Relaxed crystal structures

Th2PtSi3 (P6/mmm), relaxed in r2SCAN:
{"group": "P6/mmm", "cell": {"a": 8.18, "c": 4.341}, "sites": [["Th", "1a", 0, 0, 0], ["Th", "3f", 0.5, 0, 0], ["Pt", "2d", "1/3", "2/3", 0.5], ["Si", "6m", 0.166, 0.332, 0.5]]}

Y2ThSi3 (Cmcm), relaxed in r2SCAN:
{"group": "Cmcm", "cell": {"a": 4.34, "b": 32.097, "c": 3.917}, "sites": [["Th", "4c", 0, 0.0474, 0.25], ["Y", "4c", 0, 0.3786, 0.25], ["Y", "4c", 0, 0.7139, 0.25], ["Si", "4c", 0, 0.1434, 0.25], ["Si", "4c", 0, 0.4743, 0.25], ["Si", "4c", 0, 0.8069, 0.25]]}
